Relaxed surfaces of Ag2HgSnTe2Se2 (C2)

Miller indices refer to the conventional cell with roughly a = 14.0 Å, b = 6.3 Å, c = 6.3 Å, beta = 116.1°. A slab's termination, or an adsorbate's site, needn't be the most stable one. Unless it was free, the lattice is the bulk crystal's, which may come from another functional.

A (001) slab (16 Ag, 8 Hg, 16 Se, 8 Sn and 16 Te atoms), relaxed in r2SCAN+rVV10 with the first 22 atoms held:
64
Lattice="7.5627 0 0 -2.5986 11.2039 0 0 0 36.5012" pbc="T T F"
Se 3.631 3.44 14.709
Se -1.45 9.042 14.709
Sn 6.006 3.849 15.488
Sn 0.925 9.45 15.488
Se -0.263 1.815 16.267
Se 2.219 7.417 16.267
Ag 2.231 2.504 16.668
Ag 4.713 8.106 16.668
Te 3.348 0.115 17.492
Te 5.83 5.717 17.492
Hg 5.975 0.542 18.251
Hg 0.894 6.144 18.251
Te 2.342 3.911 19.009
Te 4.824 9.513 19.009
Ag 4.862 4.689 19.833
Ag -0.218 10.291 19.833
Se 6.027 2.378 20.235
Se 0.947 7.98 20.235
Sn 0.84 2.787 21.013
Sn 3.322 8.389 21.013
Se 2.134 0.753 21.792
Se 4.616 6.355 21.792
Te -0.118 11.112 7.44
Te 5.03 5.739 7.683
Hg 4.178 8.154 8.273
Se 1.315 4.392 8.79
Ag 4.114 1.217 9.016
Se 3.67 10.452 9.073
Ag -0.302 6.343 9.253
Sn -1.338 10.612 9.781
Sn 3.53 4.83 9.9
Se 4.976 2.858 10.702
Se -0.215 8.462 10.707
Ag -0.031 3.7 10.865
Ag 2.306 9.226 10.939
Te 0.988 1.249 11.862
Te 3.385 6.8 11.865
Hg 3.613 1.55 12.739
Hg -1.528 7.181 12.711
Te -0.069 4.905 13.387
Te 2.481 10.499 13.431
Ag 0.041 0.203 14.232
Ag 2.432 5.767 14.262
Ag 4.632 1.482 22.249
Ag -0.429 7.059 22.244
Te 0.612 4.616 23.101
Te 3.09 10.236 23.079
Hg 3.253 5.131 23.813
Hg -1.8 10.619 23.782
Te 4.821 2.948 24.566
Te -0.362 8.381 24.693
Ag 2.161 9.286 25.526
Ag -0.234 3.729 25.625
Se 0.949 1.333 25.744
Se 3.213 6.886 25.922
Sn 3.287 2.016 26.68
Sn 5.671 7.06 26.653
Ag 1.85 5.217 27.363
Ag 4.961 10.903 27.406
Se 2.212 11.139 27.386
Se -0.698 5.137 27.723
Hg 0.223 9.88 28.201
Te 5.504 8.767 28.947
Te 2.984 3.324 28.961

A (001) slab (16 Ag, 8 Hg, 16 Se, 8 Sn and 16 Te atoms), relaxed in r2SCAN+rVV10 with the first 22 atoms held:
64
Lattice="6.1272 0 0 0 13.8289 0 0 0 36.5012" pbc="T T F"
Se 1.511 1.926 14.709
Se 4.575 8.84 14.709
Sn 0.176 3.932 15.488
Sn 3.239 10.847 15.488
Se 1.511 5.939 16.267
Se 4.575 12.853 16.267
Ag 2.934 1.025 16.668
Ag 5.998 7.94 16.668
Te 4.666 3.015 17.492
Te 1.602 9.929 17.492
Hg 3.211 5.243 18.251
Hg 0.147 12.157 18.251
Te 1.602 0.557 19.009
Te 4.666 7.471 19.009
Ag 5.998 2.546 19.833
Ag 2.934 9.461 19.833
Se 1.511 4.547 20.235
Se 4.575 11.462 20.235
Sn 0.176 6.554 21.013
Sn 3.239 13.468 21.013
Se 4.575 1.646 21.792
Se 1.511 8.56 21.792
Te 2.204 9.434 7.432
Te 4.959 2.157 7.74
Hg 3.131 0.364 8.351
Se 4.672 6.324 8.737
Ag 0.234 10.129 8.986
Ag 3.561 4.073 9.241
Se 1.172 12.875 9.157
Sn 3.234 8.221 9.621
Sn 0.185 1.327 10.072
Se 1.516 3.43 10.674
Se 4.585 10.165 10.736
Ag 5.806 5.429 10.847
Ag 2.963 12.213 10.989
Te 1.672 7.212 11.749
Te 4.528 0.452 11.996
Hg 0.217 9.394 12.662
Hg 3.181 2.814 12.771
Te 4.764 4.974 13.409
Te 1.63 11.723 13.4
Ag 2.857 6.878 14.234
Ag 6.017 13.695 14.264
Ag 2.953 3.705 22.237
Ag 5.92 10.523 22.267
Te 4.694 5.677 23.101
Te 1.7 12.426 23.092
Hg 0.117 0.758 23.731
Hg 3.281 8.006 23.839
Te 1.464 3.12 24.505
Te 4.736 10.188 24.752
Ag 6.026 5.187 25.512
Ag 2.742 11.971 25.655
Se 4.58 0.141 25.827
Se 1.521 7.235 25.765
Sn 3.249 2.244 26.429
Sn 0.171 9.18 26.88
Se 4.235 4.525 27.345
Ag 0.498 13.328 27.26
Ag 3.298 7.271 27.515
Se 1.609 11.077 27.764
Hg 0.067 3.207 28.15
Te 1.896 1.415 28.761
Te 5.268 7.966 29.07
